Relaxed surfaces of Hf2TiN3 (I4/mmm)

Miller indices refer to the conventional cell with roughly a = 3.2 Å, c = 13.4 Å. A slab's termination, or an adsorbate's site, needn't be the most stable one. Unless it was free, the lattice is the bulk crystal's, which may come from another functional.

A (001) slab (4 Hf, 6 N and 2 Ti atoms), relaxed in r2SCAN:
12
Lattice="3.142 0 0 0 3.142 0 0 0 26.1986" pbc="T T F"
N 0 0 7.477
Hf 1.571 1.571 7.673
N 1.571 1.571 9.726
Ti 0 0 9.78
Hf 1.571 1.571 11.88
N 0 0 12.008
N 1.571 1.571 14.191
Hf 0 0 14.319
Ti 1.571 1.571 16.418
N 0 0 16.472
Hf 0 0 18.526
N 1.571 1.571 18.721

A (001) slab with Hf2N2 beyond the crystal's formula (4 Hf, 5 N and 1 Ti atoms), relaxed in r2SCAN:
10
Lattice="3.142 0 0 0 3.142 0 0 0 24.1463" pbc="T T F"
N 1.571 1.571 7.526
Hf 0 0 7.721
N 0 0 9.891
Hf 1.571 1.571 9.917
Ti 0 0 12.073
N 1.571 1.571 12.073
Hf 1.571 1.571 14.23
N 0 0 14.256
Hf 0 0 16.426
N 1.571 1.571 16.62

A (001) slab (4 Hf, 6 N and 2 Ti atoms), relaxed in RPBE:
12
Lattice="3.1758 0 0 0 3.1758 0 0 0 26.3106" pbc="T T F"
N 0 0 7.462
Hf 1.588 1.588 7.674
N 1.588 1.588 9.748
Ti 0 0 9.801
Hf 1.588 1.588 11.924
N 0 0 12.048
N 1.588 1.588 14.262
Hf 0 0 14.387
Ti 1.588 1.588 16.51
N 0 0 16.562
Hf 0 0 18.636
N 1.588 1.588 18.848

A (001) slab with N added as an adsorbate (16 Hf, 25 N and 8 Ti atoms), relaxed in RPBE with the first 32 atoms held:
49
Lattice="6.3516 0 0 0 6.3516 0 0 0 26.3106" pbc="T T F"
N 0 0 6.212
N 3.176 0 6.212
N 0 3.176 6.212
N 3.176 3.176 6.212
Hf 1.588 1.588 6.424
Hf 4.764 1.588 6.424
Hf 1.588 4.764 6.424
Hf 4.764 4.764 6.424
N 1.588 1.588 8.498
N 4.764 1.588 8.498
N 1.588 4.764 8.498
N 4.764 4.764 8.498
Ti 0 0 8.551
Ti 3.176 0 8.551
Ti 0 3.176 8.551
Ti 3.176 3.176 8.551
Hf 1.588 1.588 10.674
Hf 4.764 1.588 10.674
Hf 1.588 4.764 10.674
Hf 4.764 4.764 10.674
N 0 0 10.798
N 3.176 0 10.798
N 0 3.176 10.798
N 3.176 3.176 10.798
N 1.588 1.588 13.012
N 4.764 1.588 13.012
N 1.588 4.764 13.012
N 4.764 4.764 13.012
Hf 0 0 13.137
Hf 3.176 0 13.137
Hf 0 3.176 13.137
Hf 3.176 3.176 13.137
N 3.176 0.038 15.273
Ti 1.44 1.588 15.268
Ti 4.912 1.588 15.268
N 3.176 3.137 15.273
Ti 1.43 4.764 15.281
Ti 4.922 4.764 15.281
N 0 0.009 15.383
N 0 3.167 15.383
Hf 3.176 0.013 17.318
Hf 3.176 3.162 17.318
N 1.742 4.764 17.306
N 4.61 4.764 17.306
N 1.592 1.588 17.606
N 4.76 1.588 17.606
Hf 0 3.278 17.744
Hf 0 6.249 17.744
N 0 4.764 19.11

A (001) slab with N added as an adsorbate (16 Hf, 25 N and 8 Ti atoms), relaxed in RPBE with the first 32 atoms held:
49
Lattice="6.3516 0 0 0 6.3516 0 0 0 26.3106" pbc="T T F"
N 0 0 6.212
N 3.176 0 6.212
N 0 3.176 6.212
N 3.176 3.176 6.212
Hf 1.588 1.588 6.424
Hf 4.764 1.588 6.424
Hf 1.588 4.764 6.424
Hf 4.764 4.764 6.424
N 1.588 1.588 8.498
N 4.764 1.588 8.498
N 1.588 4.764 8.498
N 4.764 4.764 8.498
Ti 0 0 8.551
Ti 3.176 0 8.551
Ti 0 3.176 8.551
Ti 3.176 3.176 8.551
Hf 1.588 1.588 10.674
Hf 4.764 1.588 10.674
Hf 1.588 4.764 10.674
Hf 4.764 4.764 10.674
N 0 0 10.798
N 3.176 0 10.798
N 0 3.176 10.798
N 3.176 3.176 10.798
N 1.588 1.588 13.012
N 4.764 1.588 13.012
N 1.588 4.764 13.012
N 4.764 4.764 13.012
Hf 0 0 13.137
Hf 3.176 0 13.137
Hf 0 3.176 13.137
Hf 3.176 3.176 13.137
Ti 4.823 4.764 15.246
N 3.181 0.002 15.299
Ti 1.493 1.588 15.271
Ti 4.846 1.588 15.258
N 3.181 3.174 15.299
N 6.351 3.189 15.341
Ti 1.514 4.764 15.251
N 6.351 6.338 15.341
Hf 3.228 3.198 17.348
Hf 3.228 6.329 17.348
Hf 0.015 0.024 17.505
N 1.723 1.588 17.517
N 4.697 1.588 17.467
Hf 0.015 3.151 17.505
N 1.616 4.764 17.574
N 4.802 4.764 17.616
N 0.834 1.588 18.736

A (001) slab (16 Hf, 24 N and 8 Ti atoms), relaxed in RPBE with the first 32 atoms held:
48
Lattice="6.3516 0 0 0 6.3516 0 0 0 26.3106" pbc="T T F"
N 0 0 6.212
N 3.176 0 6.212
N 0 3.176 6.212
N 3.176 3.176 6.212
Hf 1.588 1.588 6.424
Hf 4.764 1.588 6.424
Hf 1.588 4.764 6.424
Hf 4.764 4.764 6.424
N 1.588 1.588 8.498
N 4.764 1.588 8.498
N 1.588 4.764 8.498
N 4.764 4.764 8.498
Ti 0 0 8.551
Ti 3.176 0 8.551
Ti 0 3.176 8.551
Ti 3.176 3.176 8.551
Hf 1.588 1.588 10.674
Hf 4.764 1.588 10.674
Hf 1.588 4.764 10.674
Hf 4.764 4.764 10.674
N 0 0 10.798
N 3.176 0 10.798
N 0 3.176 10.798
N 3.176 3.176 10.798
N 1.588 1.588 13.012
N 4.764 1.588 13.012
N 1.588 4.764 13.012
N 4.764 4.764 13.012
Hf 0 0 13.137
Hf 3.176 0 13.137
Hf 0 3.176 13.137
Hf 3.176 3.176 13.137
N 0 0 15.312
N 3.176 0 15.31
Ti 1.581 1.588 15.254
Ti 4.771 1.588 15.254
N 0 3.176 15.312
N 3.176 3.176 15.31
Ti 1.581 4.764 15.253
Ti 4.771 4.764 15.253
Hf 0 0 17.382
Hf 3.176 0 17.379
Hf 0 3.176 17.382
Hf 3.176 3.176 17.379
N 1.589 1.588 17.591
N 4.763 1.588 17.591
N 1.589 4.764 17.591
N 4.763 4.764 17.591

A (116) slab (14 Hf, 21 N and 7 Ti atoms), relaxed in r2SCAN:
42
Lattice="4.4434 0 0 0 9.4549 0 0 0 27.6216" pbc="T T F"
N 0 8.027 7.647
Hf 2.222 8.029 7.795
N 2.222 0.106 9.084
N 2.222 6.384 9.073
Hf 0 6.48 9.236
Ti 0 9.401 9.309
Hf 2.222 1.527 10.618
N 0 1.621 10.643
N 0 4.881 10.694
Hf 2.222 4.952 10.733
N 0 7.888 10.747
Ti 2.222 8.007 10.721
Hf 0 3.273 12.121
Hf 0 0.008 12.221
N 2.222 3.263 12.216
N 2.222 6.358 12.245
N 2.222 0.119 12.262
Ti 0 6.373 12.334
N 0 1.682 13.746
Hf 2.222 1.746 13.835
N 0 4.814 13.811
Ti 2.222 4.814 13.811
Hf 2.222 7.883 13.787
N 0 7.947 13.875
Ti 0 3.255 15.288
N 2.222 0.055 15.36
Hf 0 0.165 15.4
N 2.222 3.271 15.376
N 2.222 6.366 15.406
Hf 0 6.356 15.501
Ti 2.222 1.622 16.901
N 0 1.741 16.875
N 0 4.748 16.928
Hf 2.222 4.677 16.888
N 0 8.007 16.979
Hf 2.222 8.101 17.004
Ti 0 0.228 18.313
Hf 0 3.149 18.386
N 2.222 0.067 18.538
N 2.222 3.245 18.549
Hf 2.222 1.599 19.827
N 0 1.602 19.975

A (114) slab (12 Hf, 18 N and 6 Ti atoms), relaxed in r2SCAN:
36
Lattice="4.4434 0 0 2.2217 8.0446 0 0 0 26.7416" pbc="T T F"
N 2.222 1.445 7.603
Hf 4.444 1.469 7.734
N 4.444 3.173 8.779
Ti 2.222 3.074 9.01
N 4.444 0.169 9.333
Hf 2.222 0.165 9.383
Hf 4.444 4.909 9.966
N 2.222 4.982 9.993
N 2.222 1.866 10.646
Ti 4.444 1.953 10.685
Hf 2.222 6.918 11.109
N 4.444 6.886 11.207
Hf 2.222 3.709 11.839
N 4.444 3.819 11.833
Ti 2.222 0.708 12.403
N 4.444 0.624 12.461
N 2.222 5.661 13.012
Hf 4.443 5.734 13.089
Hf 4.443 2.447 13.652
N 2.222 2.52 13.729
Ti 2.222 7.473 14.339
N 4.443 7.557 14.281
N 4.443 4.362 14.908
Hf 2.222 4.471 14.903
N 4.443 1.295 15.534
Hf 2.222 1.263 15.633
Ti 4.443 6.228 16.056
N 2.222 6.315 16.096
N 2.221 3.199 16.748
Hf 4.443 3.271 16.775
Hf 2.221 8.016 17.358
N 4.443 8.012 17.409
Ti 2.222 5.107 17.732
N 4.443 5.008 17.962
Hf 4.443 6.712 19.007
N 2.222 6.736 19.139
